Relaxed structures: PbZrO3/Ba0.5Pb0.5ZrO3 on Ba0.5Pb0.5ZrO3(001)

Each layer is strained to the substrate's lattice, and an alloy is one ordered cell. In a superlattice, the layers' middles were held while the interfaces relaxed.

Bulk PbZrO3, strained in its (001) plane, started from a⁻a⁻c⁺ tilts (PbZrO3), relaxed in r2SCAN:
{"group": "Pnma", "cell": {"a": 5.896, "b": 8.194, "c": 5.896}, "sites": [["O", "4c", 0.0049, 0.25, 0.0729], ["O", "8d", 0.2271, 0.0418, 0.7267], ["Pb", "4c", 0.007, 0.75, 0.4859], ["Zr", "4a", 0, 0, 0]]}

Bulk PbZrO3, strained in its (001) plane, started from a⁻a⁻c⁻ tilts (PbZrO3), relaxed in r2SCAN:
{"group": "C2/c", "cell": {"a": 10.084, "b": 5.896, "c": 5.896, "beta": 125.78}, "sites": [["O", "4e", 0, 0.175, 0.25], ["O", "8f", 0.2046, 0.4999, 0.7046], ["Pb", "4e", 0, 0.2698, 0.75], ["Zr", "4d", 0.25, 0.25, 0.5]]}

A superlattice of the two layers (5 Ba, 72 O, 19 Pb and 24 Zr atoms), relaxed in r2SCAN:
120
Lattice="5.896 0 0 0 5.896 0 0 0 49.6928" pbc="T T T"
Zr 2.902 2.965 0.019
O 1.404 4.335 0.003
Zr 5.872 5.832 0.037
O 4.679 1.699 0.154
O 4.315 4.548 0.178
O 0.111 0.22 2.111
O 3.023 2.823 2.11
Pb 5.56 2.757 2.133
Ba 2.9 5.882 2.129
O 4.423 4.442 4.052
O 4.479 1.53 4.186
Zr 2.874 2.958 4.211
O 1.529 4.479 4.207
Zr 5.884 5.893 4.203
O 1.541 1.431 4.4
Ba 2.914 0.03 6.298
O 3.235 3.09 6.297
Pb 5.667 3.121 6.282
O 5.745 5.638 6.302
O 1.346 1.602 8.162
Zr 0 0 8.386
O 4.277 1.329 8.386
Zr 2.948 2.948 8.386
O 1.619 4.567 8.387
O 4.55 4.294 8.611
O 0.148 0.273 10.483
Pb 0.172 2.777 10.483
O 2.676 2.799 10.483
Ba 2.993 5.851 10.483
O 4.55 4.294 12.355
Zr 0 0 12.579
O 4.277 1.329 12.58
Zr 2.948 2.948 12.579
O 1.619 4.567 12.579
O 1.346 1.602 12.804
Ba 2.903 0.045 14.676
O 3.22 3.097 14.676
Pb 5.724 3.119 14.676
O 5.748 5.623 14.676
O 1.445 1.496 16.602
O 1.61 4.525 16.713
Zr 5.888 0.046 16.763
O 4.31 1.328 16.777
Zr 2.891 2.958 16.762
O 4.58 4.258 16.93
Pb 5.621 3.224 18.845
Ba 2.915 0.011 18.865
O 3 2.941 18.866
O 0.116 5.747 18.864
O 4.641 4.228 20.769
O 4.309 1.337 20.892
Zr 5.876 0.073 20.957
Zr 2.907 2.92 20.954
O 1.417 1.54 21.052
O 1.682 4.585 21.103
O 3.303 3.185 23.027
Pb 5.694 3.213 22.986
O 5.708 5.626 23.031
Pb 2.813 5.697 23.017
O 1.343 1.611 24.869
O 1.76 4.656 24.902
Zr 5.882 0.056 25.097
Zr 2.912 2.871 25.088
O 4.285 1.313 25.251
O 4.678 4.199 25.311
Pb 5.776 3.133 27.146
O 2.672 3.159 27.139
Pb 2.823 5.606 27.08
O 0.402 5.692 27.142
O 4.601 4.266 28.906
O 4.341 1.376 28.952
Zr 5.86 0.049 29.21
Zr 2.96 2.892 29.227
O 1.391 1.566 29.483
O 1.639 4.554 29.511
Pb 0.031 3.122 31.218
O 5.524 5.722 31.246
Pb 2.827 5.803 31.226
O 3.388 3.07 31.256
O 1.337 1.609 32.962
O 1.611 4.557 32.962
Zr 0 0 33.305
Zr 2.948 2.948 33.305
O 4.285 1.339 33.647
O 4.559 4.287 33.647
O 0.43 0.029 35.353
Pb 5.813 2.907 35.353
O 2.518 2.977 35.353
Pb 3.031 5.855 35.353
O 4.285 1.339 37.059
O 4.559 4.287 37.059
Zr 0 0 37.402
Zr 2.948 2.948 37.402
O 1.337 1.609 37.744
O 1.611 4.557 37.744
Pb 2.865 0.041 39.45
O 3.378 2.919 39.45
Pb 0.083 2.989 39.45
O 5.466 5.867 39.45
O 1.451 1.528 41.127
O 1.544 4.501 41.176
Zr 2.958 3.001 41.474
Zr 5.867 5.887 41.481
O 4.442 1.495 41.821
O 4.479 4.39 41.8
O 0.424 0.188 43.544
Pb 5.773 2.773 43.52
Pb 2.876 0.265 43.621
O 2.614 2.74 43.553
O 4.64 1.658 45.346
O 4.305 4.554 45.382
Zr 2.909 3.021 45.585
Zr 5.888 5.833 45.573
O 1.741 1.251 45.815
O 1.361 4.298 45.815
Pb 2.806 0.192 47.639
O 5.693 0.236 47.65
O 3.309 2.739 47.652
Pb 5.695 2.656 47.715
O 1.703 1.286 49.535
